Relaxed surfaces of IGaZnO6 (P312)

Miller indices refer to the conventional cell with roughly a = 4.9 Å, c = 4.4 Å. A slab's termination, or an adsorbate's site, needn't be the most stable one. Unless it was free, the lattice is the bulk crystal's, which may come from another functional.

A (0001) slab (6 Ga, 6 I, 36 O and 6 Zn atoms), relaxed in r2SCAN+rVV10 with the first 22 atoms held:
54
Lattice="4.9249 0 0 0 8.5301 0 0 0 27.249" pbc="T T F"
Zn 2.462 1.422 11.463
Ga 0 2.843 11.463
Zn 0 5.687 11.463
Ga 2.462 7.108 11.463
O 0.752 1.38 12.573
O 3.281 2.924 12.573
O 0.892 4.226 12.573
O 3.214 5.645 12.573
O 0.819 7.189 12.573
O 3.354 8.491 12.573
I 0 0 13.624
I 2.462 4.265 13.624
O 4.173 1.38 14.676
O 1.644 2.924 14.676
O 4.033 4.226 14.676
O 1.71 5.645 14.676
O 4.106 7.189 14.676
O 1.571 8.491 14.676
Zn 2.462 1.422 15.786
Ga 0 2.843 15.786
Zn 0 5.687 15.786
Ga 2.462 7.108 15.786
Zn 2.281 1.51 7.8
O 0.479 1.306 8.009
O 3.413 2.888 8.14
O 0.617 7.251 8.075
O 3.269 8.406 8.11
O 1.045 4.236 8.227
O 3.36 5.483 8.184
Ga 2.298 6.863 8.635
I 4.849 0.037 9.186
I 2.541 4.114 9.159
O 1.56 8.464 10.207
O 4.139 1.347 10.321
O 1.746 5.816 10.262
O 4.011 7.204 10.255
O 1.646 2.83 10.356
O 4.032 4.187 10.382
O 3.248 5.612 16.928
O 0.817 7.095 16.893
O 3.355 8.452 16.867
O 0.716 1.551 16.987
O 3.377 2.939 16.994
O 0.903 4.199 17.042
I 2.539 4.302 18.063
I 4.847 8.379 18.09
Ga 0.164 2.598 18.614
O 1.418 8.501 19.022
O 4.028 1.218 19.065
O 4.119 4.141 19.139
O 3.974 7.153 19.109
O 1.846 2.986 19.174
O 1.983 5.571 19.24
Zn 0.182 5.775 19.449

A (11-22) slab (7 Ga, 7 I, 42 O and 7 Zn atoms), relaxed in r2SCAN+rVV10:
63
Lattice="6.5531 0 0 0 8.5301 0 0 0 26.6879" pbc="T T F"
O 5.085 1.679 6.604
O 0.178 7.937 7.668
I 5.795 0.864 7.984
O 0.794 2.044 8.132
O 3.987 8.488 8.324
Zn 2.554 1.262 8.455
O 3.65 2.831 8.693
O 3.588 5.449 8.756
Ga 3.878 7.085 9.579
O 5.695 4.088 9.744
O 5.693 1.333 9.793
I 3.79 4.076 9.996
Zn 0.564 5.674 9.964
Ga 0.526 2.728 10.05
O 1.806 4.124 10.113
O 5.659 6.943 10.073
O 1.959 7.166 10.272
O 1.816 1.219 10.404
O 3.865 5.454 11.348
O 3.848 2.77 11.404
O 3.852 8.29 11.366
Zn 5.205 1.248 11.709
I 1.968 8.421 11.697
Ga 5.472 6.856 11.904
O 0.045 2.708 12.002
O 0.135 8.38 12.01
O 0.07 5.377 12.063
O 2.17 1.205 13.024
O 2.091 7.035 13.023
O 2.023 4.034 13.096
Ga 3.428 2.716 13.344
I 0.152 4.013 13.344
Zn 3.428 5.504 13.344
O 4.834 4.034 13.592
O 4.687 1.205 13.664
O 4.766 7.035 13.665
O 0.234 5.377 14.625
O 0.259 2.708 14.686
O 0.169 8.38 14.678
Ga 1.385 6.856 14.784
Zn 1.652 1.248 14.979
I 4.889 8.421 14.991
O 3.009 2.77 15.284
O 2.992 5.454 15.34
O 3.005 8.29 15.322
O 5.041 1.219 16.284
O 4.898 7.166 16.416
Ga 6.33 2.728 16.638
O 5.051 4.124 16.575
O 1.198 6.943 16.615
I 3.066 4.076 16.692
Zn 6.293 5.674 16.724
O 1.164 1.333 16.895
O 1.161 4.088 16.944
Ga 2.979 7.085 17.109
O 3.269 5.449 17.932
O 3.206 2.831 17.995
Zn 4.303 1.262 18.233
O 2.87 8.488 18.364
O 6.062 2.044 18.556
I 1.062 0.864 18.704
O 0.125 7.937 19.02
O 1.771 1.679 20.084

A (11-21) slab (10 Ga, 10 I, 60 O and 10 Zn atoms), relaxed in r2SCAN+rVV10:
90
Lattice="8.5301 0 0 0 9.9503 0 0 0 24.9783" pbc="T T F"
O 4.377 2.811 7.27
I 8.518 9.84 7.265
O 8.493 7.955 7.429
O 2.902 7.811 8.026
O 7.366 3.009 8.058
O 1.462 3.213 8.099
O 2.835 6.308 8.052
Zn 6.792 6.602 8.131
O 5.592 8.07 8.067
O 7.086 0.317 8.194
Zn 3.059 1.991 8.238
O 8.47 5.386 8.244
O 4.105 0.213 8.297
O 1.421 0.303 8.281
Ga 5.565 3.386 8.417
Ga 1.095 6.801 8.408
O 5.609 5.211 8.626
I 0.114 3.648 9.238
I 4.336 8.665 9.266
O 0.109 1.908 10.071
O 5.495 2.132 10.074
Zn 6.976 0.811 10.225
Zn 2.886 5.652 10.195
O 7.205 6.933 10.243
O 1.319 7.005 10.228
O 4.319 7.02 10.218
O 2.876 1.943 10.27
Ga 1.466 0.591 10.435
Ga 5.718 5.659 10.424
O 4.245 4.208 10.538
O 7.286 4.176 10.452
O 1.41 4.304 10.489
O 0.015 9.182 10.505
O 2.876 9.194 10.469
O 5.633 9.278 10.52
I 4.244 2.536 11.435
I 8.506 7.529 11.451
O 7.163 0.79 12.331
O 4.355 0.857 12.279
O 0.073 5.83 12.261
O 2.898 5.757 12.342
O 5.624 5.752 12.339
O 1.36 0.764 12.378
Ga 1.478 4.423 12.481
Zn 7.188 4.421 12.484
Zn 2.923 9.386 12.494
Ga 5.743 9.383 12.497
O 2.898 3.067 12.647
O 5.626 3.092 12.6
O 7.163 8.049 12.637
O 1.359 8.055 12.639
O 0.089 3 12.699
O 4.338 7.977 12.718
I 8.509 1.32 13.544
I 4.241 6.277 13.527
O 8.51 9.599 14.441
Ga 5.731 3.266 14.543
O 1.368 4.529 14.458
O 4.28 4.625 14.473
O 7.141 4.613 14.51
O 5.675 9.503 14.489
O 3.021 9.63 14.526
Ga 1.453 8.147 14.555
O 7.141 1.913 14.708
O 5.584 6.802 14.75
O 2.94 6.874 14.735
Zn 2.711 3.045 14.753
O 0.054 6.787 14.76
Zn 7.151 8.155 14.783
O 1.23 1.725 14.904
O 4.374 1.948 14.908
I 4.379 0.208 15.74
I 0.071 5.142 15.712
O 1.344 8.595 16.353
Ga 1.3 0.47 16.561
Ga 5.36 7.005 16.57
Zn 7.324 1.865 16.74
O 5.686 3.553 16.697
O 8.37 3.644 16.681
O 4.205 8.421 16.735
O 2.821 3.539 16.785
Zn 2.527 7.205 16.847
O 5.727 0.643 16.88
O 3.101 0.848 16.92
O 1.327 5.737 16.911
O 7.1 7.499 16.926
O 7.167 5.995 16.953
O 4.228 5.852 17.549
O 0.112 1.045 17.708
I 4.253 3.967 17.713

A (10-12) slab (12 Ga, 12 I, 72 O and 12 Zn atoms), relaxed in r2SCAN+rVV10 with the first 40 atoms held:
108
Lattice="9.8497 0 0 4.9249 9.563 0 0 0 25.9" pbc="T T F"
O 4.033 2.36 11.048
O 8.958 2.36 11.048
O 8.279 7.168 10.996
O 13.204 7.168 10.996
Zn 7.387 5.364 11.326
Zn 12.312 5.364 11.326
O 6.568 3.522 11.637
O 11.493 3.522 11.637
O 5.744 8.33 11.585
O 10.669 8.33 11.585
I 2.462 1.85 11.969
I 7.387 1.85 11.969
O 3.214 0.144 12.283
O 8.139 0.144 12.283
O 4.173 4.899 12.335
O 9.098 4.899 12.335
Ga 7.387 7.9 12.611
Ga 12.312 7.9 12.611
O 0.892 1.409 12.924
O 5.816 1.409 12.924
O 6.496 6.164 12.976
O 11.421 6.164 12.976
Zn 4.925 9.168 13.254
Zn 9.85 9.168 13.254
O 3.281 2.571 13.513
O 8.206 2.571 13.513
O 4.106 7.326 13.565
O 9.031 7.326 13.565
I 4.925 5.655 13.897
I 9.85 5.655 13.897
O 5.677 3.948 14.211
O 10.602 3.948 14.211
O 6.635 8.704 14.263
O 11.56 8.704 14.263
Ga 4.925 2.141 14.539
Ga 9.85 2.141 14.539
O 4.033 0.406 14.904
O 8.958 0.406 14.904
O 3.354 5.214 14.852
O 8.279 5.214 14.852
O 3.773 4.201 6.877
O 12.712 8.724 6.853
O 7.147 4.407 7.182
Zn 12.421 7.003 7.431
O 11.456 5.408 7.645
O 1.34 0.643 7.72
O 6.238 1.522 7.81
O 8.609 1.994 8.066
I 2.582 3.926 8.164
O 3.165 2.156 8.335
Ga 7.53 0.071 8.38
I 7.17 3.087 8.402
Zn 7.351 6.07 8.447
O 4.237 6.818 8.487
O 9.061 6.948 8.466
O 10.781 3.408 9.008
O 6.522 7.835 9.03
O 11.347 8.11 9.019
Ga 7.35 9.523 8.957
Zn 10.139 1.503 9.131
O 5.533 3.522 9.113
Zn 4.819 1.544 9.345
O 8.123 4.35 9.551
O 9.068 9.306 9.555
O 14.026 9.285 9.559
O 3.333 4.599 9.716
I 4.888 7.57 9.997
I 9.87 7.56 9.997
O 6.756 1.327 10.247
O 5.745 5.837 10.303
O 10.584 5.843 10.328
O 1.744 1.078 10.427
Ga 9.861 4.021 10.71
Ga 4.913 4.074 10.828
Zn 7.363 3.45 15.114
Zn 2.535 3.332 15.355
O 10.647 6.388 15.4
O 1.59 1.55 15.527
O 6.536 1.611 15.55
O 5.646 6.308 15.465
I 7.386 9.441 15.86
I 12.333 9.48 15.866
O 4.23 2.767 16.12
O 9.067 2.921 16.16
O 13.126 7.847 16.236
Ga 12.309 6.098 16.306
O 8.206 7.74 16.26
Ga 7.317 6.057 16.411
O 5.908 8.913 16.824
O 6.714 4.175 16.868
O 10.726 9.24 16.894
O 11.49 4.176 17.01
Ga 4.851 1.436 17.239
Zn 9.986 7.353 17.155
O 3.238 0.503 17.437
O 8.12 0.691 17.376
O 9.138 5.436 17.401
I 9.799 3.694 17.67
O 11.645 6.668 17.912
Ga 9.837 0.417 18.043
O 10.624 2.088 18.202
O 6.631 6.268 18.19
O 4.363 5.137 18.309
Zn 4.866 7.082 18.414
O 5.476 2.49 18.599
I 6.018 4.326 18.576
O 8.637 3.524 19.021
O 4.706 8.679 19.257

A (11-21) slab (10 Ga, 10 I, 60 O and 10 Zn atoms), relaxed in r2SCAN+rVV10:
90
Lattice="8.5301 0 0 0 9.9503 0 0 0 24.9783" pbc="T T F"
O 0.278 0.855 6.559
Zn 7.302 1.83 6.795
O 3.052 1.801 6.912
O 5.561 1.371 7.064
O 7.914 3.754 7.115
O 4.841 3.936 7.23
O 0.849 3.745 7.397
Ga 1.344 1.843 7.58
I 4.382 2.397 8.046
I 8.503 7.602 8.347
Zn 6.573 4.406 8.42
O 8.475 5.829 8.707
O 2.855 5.784 9.027
O 5.561 5.905 9.047
O 4.227 0.734 9.065
O 7.194 0.649 9.246
O 1.285 0.736 9.192
O 2.844 3.019 9.17
Ga 1.446 4.467 9.152
O 7.029 8.045 9.291
O 5.648 2.898 9.429
O 1.364 8.028 9.422
O 4.278 8.102 9.404
O 0.016 2.868 9.53
Zn 2.796 9.487 9.458
Ga 5.638 9.591 9.559
I 4.226 6.293 10.197
I 8.48 1.299 10.455
O 1.327 4.555 11.101
O 4.268 4.587 11.081
O 7.163 4.543 11.155
O 0.027 9.489 11.224
Zn 2.826 3.125 11.269
Ga 5.728 3.248 11.333
O 2.867 6.859 11.442
O 5.595 9.524 11.444
O 0.031 6.771 11.502
O 5.558 6.853 11.497
Zn 7.102 8.166 11.513
O 2.877 9.485 11.454
O 7.115 1.827 11.63
Ga 1.413 8.192 11.584
O 1.333 1.777 11.665
O 4.296 1.756 11.679
I 8.49 5.035 12.326
I 4.225 0.14 12.652
O 2.85 3.348 13.348
O 0.031 3.419 13.3
O 5.598 3.398 13.314
Ga 5.678 6.934 13.395
O 1.33 5.602 13.535
O 7.142 5.641 13.524
Zn 2.837 6.959 13.465
O 1.293 8.272 13.482
O 7.132 8.266 13.536
O 4.296 8.355 13.476
Ga 1.463 1.927 13.645
Zn 7.091 2.05 13.709
O 2.898 0.632 13.823
O 4.292 5.636 13.754
O 0.003 0.588 13.898
O 5.592 0.62 13.877
I 4.214 3.876 14.523
I 8.491 8.833 14.781
O 4.281 2.307 15.448
Ga 1.373 5.535 15.419
O 1.383 2.277 15.55
Zn 7.061 5.639 15.52
O 0.013 7.023 15.575
O 5.629 7.098 15.557
O 2.929 4.526 15.732
O 2.764 7.08 15.687
Ga 5.711 0.709 15.826
O 7.109 2.156 15.808
O 5.55 4.439 15.786
O 8.492 4.442 15.913
O 1.296 9.221 15.931
O 7.12 9.341 15.952
O 4.21 9.296 16.272
Zn 2.308 0.77 16.559
I 4.238 7.524 16.632
I 0.117 2.778 16.932
Ga 5.609 3.332 17.398
O 5.114 1.43 17.581
O 0.576 1.239 17.748
O 3.649 1.421 17.864
O 1.295 3.804 17.914
O 7.317 3.374 18.066
Zn 3.037 3.345 18.183
O 4.543 4.32 18.419

A (11-22) slab (11 Ga, 11 I, 66 O and 11 Zn atoms), relaxed in r2SCAN+rVV10 with the first 33 atoms held:
99
Lattice="6.5531 0 0 0 8.5301 0 0 0 33.1857" pbc="T T F"
O 4.831 4.226 13.59
O 4.776 7.189 13.638
O 4.726 1.38 13.682
O 0.281 5.645 14.63
O 0.23 2.924 14.675
O 0.176 8.491 14.723
I 4.854 0 14.968
Zn 1.578 1.422 14.968
Ga 1.578 7.108 14.968
O 2.98 8.491 15.214
O 2.925 2.924 15.262
O 2.875 5.645 15.306
O 4.983 1.38 16.255
O 4.878 4.226 16.347
O 4.933 7.189 16.299
Ga 6.28 2.843 16.593
I 3.004 4.265 16.593
Zn 6.28 5.687 16.593
O 1.129 4.226 16.839
O 1.024 1.38 16.931
O 1.075 7.189 16.887
O 3.082 2.924 17.923
O 3.132 5.645 17.879
O 3.027 8.491 17.971
I 1.153 0 18.217
Zn 4.43 1.422 18.217
Ga 4.43 7.108 18.217
O 5.777 2.924 18.511
O 5.832 8.491 18.463
O 5.727 5.645 18.555
O 1.282 1.38 19.504
O 1.232 7.189 19.548
O 1.177 4.226 19.596
O 5.105 1.854 6.608
O 0.199 8.117 7.677
I 5.811 1.041 7.992
O 0.809 2.222 8.14
O 4.003 0.134 8.329
Zn 2.564 1.429 8.466
O 3.659 3.005 8.685
O 3.602 5.63 8.739
Ga 3.888 7.259 9.583
O 5.707 4.269 9.736
O 5.702 1.52 9.799
Zn 0.576 5.859 9.939
I 3.803 4.257 9.979
Ga 0.542 2.909 10.059
O 1.816 4.31 10.102
O 5.677 7.131 10.062
O 1.973 7.349 10.276
O 1.829 1.396 10.41
O 3.879 5.642 11.315
O 3.856 2.959 11.401
O 3.872 8.479 11.371
I 1.985 0.068 11.711
Zn 5.221 1.452 11.718
Ga 5.507 7.076 11.893
O 0.146 0.058 12.015
O 0.046 2.925 12.011
O 0.075 5.579 12.057
O 2.169 1.407 13.017
O 2.075 7.228 13.028
O 2.024 4.214 13.084
Ga 3.435 2.879 13.337
I 0.154 4.242 13.346
Zn 3.389 5.691 13.267
Ga 2.573 2.879 19.848
I 5.853 4.242 19.84
Zn 2.619 5.691 19.919
O 3.984 4.214 20.102
O 3.839 1.407 20.169
O 3.932 7.228 20.157
O 5.933 5.579 21.129
O 5.862 0.058 21.17
O 5.962 2.925 21.174
Ga 0.5 7.076 21.293
I 4.022 0.068 21.475
Zn 0.787 1.452 21.467
O 2.152 2.959 21.785
O 2.135 8.479 21.815
O 2.128 5.642 21.871
O 4.179 1.396 22.776
O 4.035 7.349 22.91
Ga 5.465 2.909 23.127
O 4.191 4.31 23.083
O 0.33 7.131 23.124
I 2.205 4.257 23.207
Zn 5.432 5.859 23.247
O 0.305 1.52 23.387
O 0.3 4.269 23.45
Ga 2.12 7.259 23.602
O 2.405 5.63 24.447
O 2.349 3.005 24.501
Zn 3.444 1.429 24.72
O 2.005 0.134 24.856
O 5.198 2.222 25.046
I 0.197 1.041 25.193
O 5.808 8.117 25.508
O 0.902 1.854 26.577
